Relaxed crystal structures

Sr6Sn2O (P21/c), relaxed in r2SCAN+rVV10:
{"group": "P2_1/c", "cell": {"a": 7.461, "b": 7.41, "c": 12.871, "beta": 125.4}, "sites": [["Sr", "4e", 0.2071, 0.2446, 0.476], ["Sr", "4e", 0.2305, 0.7317, 0.4756], ["Sr", "4e", 0.2903, 0.0015, 0.2431], ["Sn", "4e", 0.248, 0.0075, 0.7498], ["O", "2a", 0, 0, 0]]}

Sr6Ge2O (P21/c), relaxed in r2SCAN+rVV10:
{"group": "P2_1/c", "cell": {"a": 7.191, "b": 7.556, "c": 12.574, "beta": 124.98}, "sites": [["Sr", "4e", 0.1421, 0.2075, 0.4527], ["Sr", "4e", 0.2441, 0.6903, 0.4526], ["Sr", "4e", 0.3318, 0.0238, 0.2422], ["Ge", "4e", 0.2324, 0.0627, 0.7502], ["O", "2a", 0, 0, 0]]}

Ba6Sn2O (P21/c), relaxed in r2SCAN+rVV10:
{"group": "P2_1/c", "cell": {"a": 7.905, "b": 7.909, "c": 13.697, "beta": 125.18}, "sites": [["Ba", "4e", 0.1688, 0.2246, 0.4627], ["Ba", "4e", 0.2376, 0.7071, 0.4627], ["Ba", "4e", 0.3125, 0.0084, 0.2408], ["Sn", "4e", 0.2407, 0.0325, 0.7492], ["O", "2a", 0, 0, 0]]}

Sr6Pb2O (P21/c), relaxed in r2SCAN+rVV10:
{"group": "P2_1/c", "cell": {"a": 7.501, "b": 7.45, "c": 12.938, "beta": 125.4}, "sites": [["Sr", "4e", 0.2052, 0.2455, 0.474], ["Sr", "4e", 0.2275, 0.7319, 0.4736], ["Sr", "4e", 0.2936, 0.0016, 0.2426], ["Pb", "4e", 0.2474, 0.0075, 0.7497], ["O", "2a", 0, 0, 0]]}
